Relaxed surfaces of InGa3O6 (P-1)

Miller indices refer to the conventional cell with roughly a = 6.4 Å, b = 6.6 Å, c = 6.8 Å, alpha = 72.1°, beta = 61.9°, gamma = 75.9°. A slab's termination, or an adsorbate's site, needn't be the most stable one. Unless it was free, the lattice is the bulk crystal's, which may come from another functional.

A (010) slab with OH added as an adsorbate (12 Ga, 1 H, 4 In and 25 O atoms, net moment 1 μB), relaxed in r2SCAN with the first 20 atoms held:
42
Lattice="6.2889 0 0 -3.1404 5.8929 0 0 0 24.8035" pbc="T T F"
O 1.74 1.366 6.048
O 4.601 1.374 6.04
O -1.452 4.658 6.035
O 1.508 4.655 6.006
In 0.021 0.099 6.226
Ga 3.176 0.04 6.354
Ga -1.575 3.017 6.901
Ga 1.627 3.022 6.884
O 0.032 2.946 7.823
O 3.164 3.097 7.964
O 0.008 0.117 8.343
O 0.051 5.848 8.26
Ga 1.615 0.067 9.23
Ga 4.728 0.071 9.311
In 0.043 2.921 9.945
Ga 3.165 2.975 9.965
O 1.738 1.668 10.098
O 4.613 1.705 10.115
O -1.616 4.353 10.151
O 1.683 4.358 10.232
O 3.116 3.153 12.078
O 0.108 3.152 12.158
O 0.183 5.82 12.196
O 3.046 5.855 12.215
Ga 1.625 4.537 12.325
In -1.54 4.608 12.34
Ga 3.222 1.557 13.027
Ga 0.005 1.555 13.113
O 1.634 1.501 13.966
O 4.735 1.644 14.124
O 1.623 4.419 14.312
O -1.519 4.551 14.455
Ga 0.086 4.545 15.356
Ga 3.166 4.475 15.381
In 1.636 1.498 16.076
Ga 4.752 1.526 16.1
O -0.057 0.227 16.211
O 0.015 2.893 16.219
O 3.314 0.217 16.311
O 3.24 2.873 16.282
O -1.06 2.059 17.986
H 4.709 2.869 18.121

A (010) slab with OH added as an adsorbate (12 Ga, 1 H, 4 In and 25 O atoms, net moment 1 μB), relaxed in r2SCAN with the first 20 atoms held:
42
Lattice="6.2889 0 0 -3.1404 5.8929 0 0 0 24.8035" pbc="T T F"
O 1.74 1.366 6.048
O 4.601 1.374 6.04
O -1.452 4.658 6.035
O 1.508 4.655 6.006
In 0.021 0.099 6.226
Ga 3.176 0.04 6.354
Ga -1.575 3.017 6.901
Ga 1.627 3.022 6.884
O 0.032 2.946 7.823
O 3.164 3.097 7.964
O 0.008 0.117 8.343
O 0.051 5.848 8.26
Ga 1.615 0.067 9.23
Ga 4.728 0.071 9.311
In 0.043 2.921 9.945
Ga 3.165 2.975 9.965
O 1.738 1.668 10.098
O 4.613 1.705 10.115
O -1.616 4.353 10.151
O 1.683 4.358 10.232
O 3.104 3.15 12.077
O 0.126 3.156 12.155
O 0.171 5.815 12.195
O 3.061 5.855 12.218
Ga 1.627 4.547 12.328
In -1.541 4.585 12.346
Ga 3.184 1.548 13.021
Ga 0.045 1.559 13.105
O 1.635 1.516 14.029
O 4.738 1.673 14.046
O 1.627 4.419 14.32
O -1.531 4.568 14.461
Ga 0.077 4.513 15.386
Ga 3.164 4.453 15.371
Ga 4.734 1.616 15.946
O 6.14 0.227 16.201
O 3.346 0.258 16.236
In 1.627 1.555 16.202
O -0.067 2.871 16.238
O 3.298 2.89 16.334
O 0.896 0.797 18.137
H -1.929 5.785 18.284

A (010) slab with OH added as an adsorbate (12 Ga, 1 H, 4 In and 25 O atoms, net moment 1 μB), relaxed in r2SCAN with the first 20 atoms held:
42
Lattice="6.2889 0 0 -3.1404 5.8929 0 0 0 24.8035" pbc="T T F"
O 1.74 1.366 6.048
O 4.601 1.374 6.04
O -1.452 4.658 6.035
O 1.508 4.655 6.006
In 0.021 0.099 6.226
Ga 3.176 0.04 6.354
Ga -1.575 3.017 6.901
Ga 1.627 3.022 6.884
O 0.032 2.946 7.823
O 3.164 3.097 7.964
O 0.008 0.117 8.343
O 0.051 5.848 8.26
Ga 1.615 0.067 9.23
Ga 4.728 0.071 9.311
In 0.043 2.921 9.945
Ga 3.165 2.975 9.965
O 1.738 1.668 10.098
O 4.613 1.705 10.115
O -1.616 4.353 10.151
O 1.683 4.358 10.232
O 3.104 3.147 12.062
O 0.125 3.153 12.155
O 0.178 5.791 12.206
O 3.056 5.836 12.199
Ga 1.634 4.528 12.355
In -1.543 4.576 12.362
Ga 3.187 1.543 12.98
Ga 0.026 1.541 13.064
O 1.627 1.496 13.964
O 4.729 1.681 14.014
O 1.676 4.396 14.363
O -1.519 4.548 14.48
Ga 0.102 4.482 15.372
Ga 3.22 4.491 15.499
Ga 4.738 1.545 15.901
In 1.597 1.472 16.084
O 3.323 0.231 16.237
O -0.151 0.298 16.185
O 3.273 2.798 16.289
O -0.036 2.858 16.288
H -1.158 3.76 17.527
O -1.922 4.374 17.576

A (010) slab with OH added as an adsorbate (12 Ga, 1 H, 4 In and 25 O atoms, net moment 1 μB), relaxed in r2SCAN with the first 20 atoms held:
42
Lattice="6.2889 0 0 -3.1404 5.8929 0 0 0 24.8035" pbc="T T F"
O 1.74 1.366 6.048
O 4.601 1.374 6.04
O -1.452 4.658 6.035
O 1.508 4.655 6.006
In 0.021 0.099 6.226
Ga 3.176 0.04 6.354
Ga -1.575 3.017 6.901
Ga 1.627 3.022 6.884
O 0.032 2.946 7.823
O 3.164 3.097 7.964
O 0.008 0.117 8.343
O 0.051 5.848 8.26
Ga 1.615 0.067 9.23
Ga 4.728 0.071 9.311
In 0.043 2.921 9.945
Ga 3.165 2.975 9.965
O 1.738 1.668 10.098
O 4.613 1.705 10.115
O -1.616 4.353 10.151
O 1.683 4.358 10.232
O 0.122 3.148 12.149
O 3.107 3.149 12.071
O 0.172 5.793 12.158
O 3.062 5.824 12.213
Ga 1.624 4.531 12.337
In -1.533 4.569 12.377
Ga 3.183 1.528 12.961
Ga 0.024 1.54 13.059
O 1.627 1.492 13.955
O 4.721 1.64 14.002
O 1.632 4.417 14.338
O -1.469 4.569 14.507
Ga 3.192 4.487 15.378
Ga 0.14 4.474 15.496
Ga 4.733 1.604 15.892
In 1.592 1.557 16.07
O 3.315 0.305 16.239
O -0.113 2.782 16.201
O -0.085 0.233 16.26
O 3.272 2.86 16.265
O 1.203 4.622 17.481
H 1.97 5.233 17.474

A (010) slab with OH added as an adsorbate (12 Ga, 1 H, 4 In and 25 O atoms, net moment 1 μB), relaxed in HSE06+D4 with the first 20 atoms held:
42
Lattice="6.2889 0 0 -3.1404 5.8929 0 0 0 24.8035" pbc="T T F"
O 1.74 1.366 6.048
O 4.601 1.374 6.04
O -1.452 4.658 6.035
O 1.508 4.655 6.006
In 0.021 0.099 6.226
Ga 3.176 0.04 6.354
Ga -1.575 3.017 6.901
Ga 1.627 3.022 6.884
O 0.032 2.946 7.823
O 3.164 3.097 7.964
O 0.008 0.117 8.343
O 0.051 5.848 8.26
Ga 1.615 0.067 9.23
Ga 4.728 0.071 9.311
In 0.043 2.921 9.945
Ga 3.165 2.975 9.965
O 1.738 1.668 10.098
O 4.613 1.705 10.115
O -1.616 4.353 10.151
O 1.683 4.358 10.232
O 3.121 3.157 12.048
O 0.105 3.156 12.127
O 0.179 5.812 12.158
O 3.052 5.849 12.178
Ga 1.627 4.543 12.289
In -1.54 4.61 12.31
Ga 3.221 1.553 12.965
Ga 0.008 1.552 13.054
O 1.635 1.496 13.899
O 4.736 1.643 14.049
O 1.624 4.414 14.257
O -1.518 4.545 14.403
Ga 0.087 4.532 15.294
Ga 3.167 4.473 15.312
In 1.635 1.498 15.995
Ga 4.751 1.521 16
O -0.054 0.232 16.123
O 3.311 0.221 16.222
O 0.017 2.884 16.155
O 3.239 2.866 16.204
O -1.045 2.068 17.897
H 4.716 2.873 18.021

A (010) slab (12 Ga, 4 In and 24 O atoms), relaxed in HSE06+D4 with the first 20 atoms held:
40
Lattice="6.2889 0 0 -3.1404 5.8929 0 0 0 24.8035" pbc="T T F"
O 1.74 1.366 6.048
O 4.601 1.374 6.04
O -1.452 4.658 6.035
O 1.508 4.655 6.006
In 0.021 0.099 6.226
Ga 3.176 0.04 6.354
Ga -1.575 3.017 6.901
Ga 1.627 3.022 6.884
O 0.032 2.946 7.823
O 3.164 3.097 7.964
O 0.008 0.117 8.343
O 0.051 5.848 8.26
Ga 1.615 0.067 9.23
Ga 4.728 0.071 9.311
In 0.043 2.921 9.945
Ga 3.165 2.975 9.965
O 1.738 1.668 10.098
O 4.613 1.705 10.115
O -1.616 4.353 10.151
O 1.683 4.358 10.232
O 3.112 3.153 12.047
O 0.115 3.157 12.125
O 0.174 5.794 12.153
O 3.057 5.833 12.169
Ga 1.628 4.535 12.308
In -1.542 4.587 12.326
Ga 3.204 1.538 12.937
Ga 0.027 1.543 13.017
O 1.633 1.493 13.895
O 4.741 1.652 13.976
O 1.626 4.409 14.289
O -1.53 4.558 14.427
Ga 0.076 4.488 15.339
Ga 3.164 4.484 15.354
Ga 4.755 1.572 15.873
In 1.621 1.516 15.995
O 3.324 0.243 16.183
O -0.092 0.251 16.175
O -0.043 2.843 16.188
O 3.279 2.846 16.216

A (010) slab with OH added as an adsorbate (12 Ga, 1 H, 4 In and 25 O atoms, net moment 1 μB), relaxed in HSE06+D4 with the first 20 atoms held:
42
Lattice="6.2889 0 0 -3.1404 5.8929 0 0 0 24.8035" pbc="T T F"
O 1.74 1.366 6.048
O 4.601 1.374 6.04
O -1.452 4.658 6.035
O 1.508 4.655 6.006
In 0.021 0.099 6.226
Ga 3.176 0.04 6.354
Ga -1.575 3.017 6.901
Ga 1.627 3.022 6.884
O 0.032 2.946 7.823
O 3.164 3.097 7.964
O 0.008 0.117 8.343
O 0.051 5.848 8.26
Ga 1.615 0.067 9.23
Ga 4.728 0.071 9.311
In 0.043 2.921 9.945
Ga 3.165 2.975 9.965
O 1.738 1.668 10.098
O 4.613 1.705 10.115
O -1.616 4.353 10.151
O 1.683 4.358 10.232
O 3.109 3.154 12.046
O 0.121 3.158 12.124
O 0.168 5.805 12.158
O 3.066 5.847 12.179
In -1.54 4.586 12.315
Ga 1.629 4.551 12.29
Ga 3.186 1.544 12.959
Ga 0.044 1.553 13.046
O 1.635 1.511 13.955
O 4.738 1.667 13.976
O 1.628 4.414 14.265
O -1.53 4.564 14.409
Ga 0.08 4.509 15.317
Ga 3.164 4.456 15.308
Ga 4.739 1.611 15.867
O 6.151 0.229 16.132
In 1.632 1.553 16.103
O 3.344 0.259 16.153
O -0.059 2.862 16.155
O 3.295 2.881 16.25
O 0.886 0.779 18.04
H -1.97 5.76 18.184
